Relaxed crystal structures

Mg2Pt6B (P4/mmm), relaxed in r2SCAN:
{"group": "P4/mmm", "cell": {"a": 4.142, "c": 7.767}, "sites": [["Mg", "2g", 0, 0, 0.2608], ["Pt", "2e", 0, 0.5, 0.5], ["Pt", "2f", 0, 0.5, 0], ["Pt", "2h", 0.5, 0.5, 0.2653], ["B", "1c", 0.5, 0.5, 0]]}

Mg16Pt48B8O (Imm2), no spin, relaxed in r2SCAN:
{"group": "Imm2", "cell": {"a": 11.626, "b": 15.332, "c": 12.07}, "sites": [["O", "2a", 0, 0, 0.2117], ["Pt", "4c", 0.1407, 0, 0.103], ["Pt", "4c", 0.1437, 0, 0.4021], ["Pt", "4c", 0.1284, 0, 0.6351], ["Pt", "4c", 0.1321, 0, 0.8654], ["Pt", "4c", 0.3768, 0, 0.1042], ["Pt", "4c", 0.38, 0, 0.3912], ["Pt", "4c", 0.3779, 0, 0.6339], ["Pt", "4c", 0.378, 0, 0.8647], ["Pt", "4d", 0, 0.1137, -0.0151], ["Pt", "4d", 0, 0.1135, 0.5095], ["Pt", "4d", 0, 0.379, 0.488], ["Pt", "4d", 0, 0.3788, 0.0127], ["Pt", "8e", 0.2563, 0.1047, 0.2516], ["Pt", "8e", 0.2527, 0.1255, 0.749], ["Mg", "4d", 0, 0.1174, 0.2708], ["Mg", "4d", 0, 0.1247, 0.7495], ["Mg", "4d", 0, 0.3706, 0.25], ["Mg", "4d", 0, 0.3901, 0.7452], ["Mg", "8e", 0.2513, 0.1241, -0.0129], ["Mg", "8e", 0.2566, 0.1255, 0.5142], ["Pt", "8e", 0.12, 0.2318, 0.1313], ["Pt", "8e", 0.1314, 0.2425, 0.3804], ["Pt", "8e", 0.1275, 0.2574, 0.6228], ["Pt", "8e", 0.1198, 0.2603, 0.8696], ["B", "4d", 0, 0.2462, 0.0008], ["B", "4d", 0, 0.2453, 0.5], ["B", "8e", 0.25, 0.2399, 0.2497]]}

Mg2Pt6B (P4/mmm), relaxed in revTPSS:
{"group": "P4/mmm", "cell": {"a": 4.128, "c": 7.722}, "sites": [["Mg", "2g", 0, 0, 0.2592], ["Pt", "2e", 0, 0.5, 0.5], ["Pt", "2f", 0, 0.5, 0], ["Pt", "2h", 0.5, 0.5, 0.266], ["B", "1c", 0.5, 0.5, 0]]}
